Relaxed structures: ZnSe/Zn0.1875Mg0.8125Se on Zn0.625Mg0.375Se(001)

Each layer is strained to the substrate's lattice, and an alloy is one quasirandom cell.

Bulk ZnSe, strained in its (001) plane (ZnSe), relaxed in r2SCAN+rVV10:
{"group": "I-4m2", "cell": {"a": 4.069, "c": 5.513}, "sites": [["Se", "2d", 0, 0.5, 0.75], ["Zn", "2a", 0, 0, 0]]}

Bulk Zn0.1875Mg0.8125Se, strained in its (001) plane (13 Mg, 16 Se and 3 Zn atoms), relaxed in r2SCAN+rVV10:
32
Lattice="8.1388 0 0 0 8.1388 0 0 0 12.0964" pbc="T T T"
Mg 4.07 0 0.743
Zn 0 0 0.763
Mg 0 4.069 0.77
Mg 4.069 4.07 0.752
Se 1.975 0 2.229
Se 6.164 0 2.229
Se 2.032 4.069 2.292
Se 6.107 4.069 2.292
Mg 1.998 2.019 3.802
Mg 6.141 2.019 3.801
Mg 1.998 6.12 3.802
Mg 6.141 6.12 3.801
Se 4.069 2.028 5.274
Se 4.069 6.111 5.274
Se 0 2.033 5.41
Se 0 6.105 5.41
Zn 0 0 6.815
Mg 4.07 0 6.794
Zn 0 4.069 6.819
Mg 4.07 4.07 6.795
Se 1.982 0 8.258
Se 6.157 0 8.258
Se 1.977 4.069 8.276
Se 6.162 4.069 8.276
Mg 1.998 2.022 9.804
Mg 6.141 2.022 9.804
Mg 1.998 6.117 9.804
Mg 6.141 6.117 9.804
Se 4.069 2.037 11.299
Se 4.069 6.102 11.299
Se 0 1.979 11.396
Se 0 6.159 11.396

A superlattice of the two layers (20 Mg, 48 Se and 28 Zn atoms), relaxed in r2SCAN:
96
Lattice="8.1388 0 0 0 8.1388 0 0 0 34.6833" pbc="T T T"
Zn 4.069 4.069 0.647
Zn 0 0 0.66
Zn 4.069 0 0.66
Zn 0 4.069 0.655
Se 2.038 0 2.045
Se 6.101 0 2.045
Se 2.04 4.069 2.037
Se 6.099 4.069 2.037
Zn 2.038 2.036 3.424
Zn 6.101 2.036 3.424
Zn 2.038 6.103 3.424
Zn 6.101 6.103 3.424
Se 0 2.035 4.803
Se 4.069 2.035 4.809
Se 0 6.103 4.803
Se 4.069 6.104 4.809
Zn 0 0 6.186
Zn 4.069 0 6.19
Zn 0 4.069 6.186
Zn 4.069 4.069 6.19
Se 2.034 0 7.568
Se 6.105 0 7.568
Se 2.034 4.069 7.565
Se 6.105 4.069 7.565
Zn 2.036 2.036 8.945
Zn 6.103 2.036 8.945
Zn 2.036 6.102 8.945
Zn 6.103 6.102 8.945
Se 0 2.037 10.324
Se 4.069 2.04 10.329
Se 0 6.102 10.324
Se 4.069 6.099 10.329
Zn 0 0 11.7
Zn 4.069 0 11.701
Zn 0 4.069 11.707
Zn 4.069 4.069 11.722
Se 2.034 0 13.078
Se 6.105 0 13.078
Se 2.025 4.069 13.102
Se 6.114 4.069 13.102
Zn 2.023 2.022 14.474
Zn 6.116 2.022 14.474
Zn 2.023 6.117 14.474
Zn 6.116 6.117 14.474
Se 4.069 2.036 15.838
Se 4.069 6.103 15.838
Se 0 1.977 15.878
Se 0 6.161 15.878
Zn 0 0 17.343
Mg 0 4.069 17.344
Mg 4.069 0 17.352
Mg 4.069 4.07 17.362
Se 1.969 0 18.816
Se 6.17 0 18.816
Se 2.021 4.069 18.872
Se 6.117 4.069 18.872
Mg 1.995 2.024 20.374
Mg 6.144 2.024 20.374
Mg 1.995 6.115 20.374
Mg 6.144 6.115 20.374
Se 4.069 2.029 21.836
Se 4.069 6.11 21.836
Se 0 2.035 21.975
Se 0 6.104 21.975
Zn 0 0 23.377
Mg 4.069 0 23.35
Zn 0 4.069 23.383
Mg 4.069 4.069 23.351
Se 1.986 0 24.818
Se 6.152 0 24.818
Se 1.982 4.07 24.834
Se 6.157 4.069 24.834
Mg 1.997 2.024 26.357
Mg 6.142 2.024 26.357
Mg 1.997 6.115 26.357
Mg 6.142 6.115 26.357
Se 4.069 2.039 27.835
Se 4.069 6.1 27.835
Se 0 1.985 27.942
Se 0 6.153 27.942
Zn 0 0 29.398
Mg 4.069 0 29.359
Mg 0 4.069 29.414
Mg 4.069 4.07 29.372
Se 1.99 0 30.853
Se 6.149 0 30.853
Se 2.046 4.069 30.914
Se 6.092 4.069 30.914
Mg 2.027 2.021 32.417
Mg 6.111 2.021 32.417
Mg 2.027 6.118 32.417
Mg 6.111 6.118 32.417
Se 4.069 2.024 33.941
Se 4.069 6.115 33.941
Se 0 2.032 33.959
Se 0 6.107 33.959
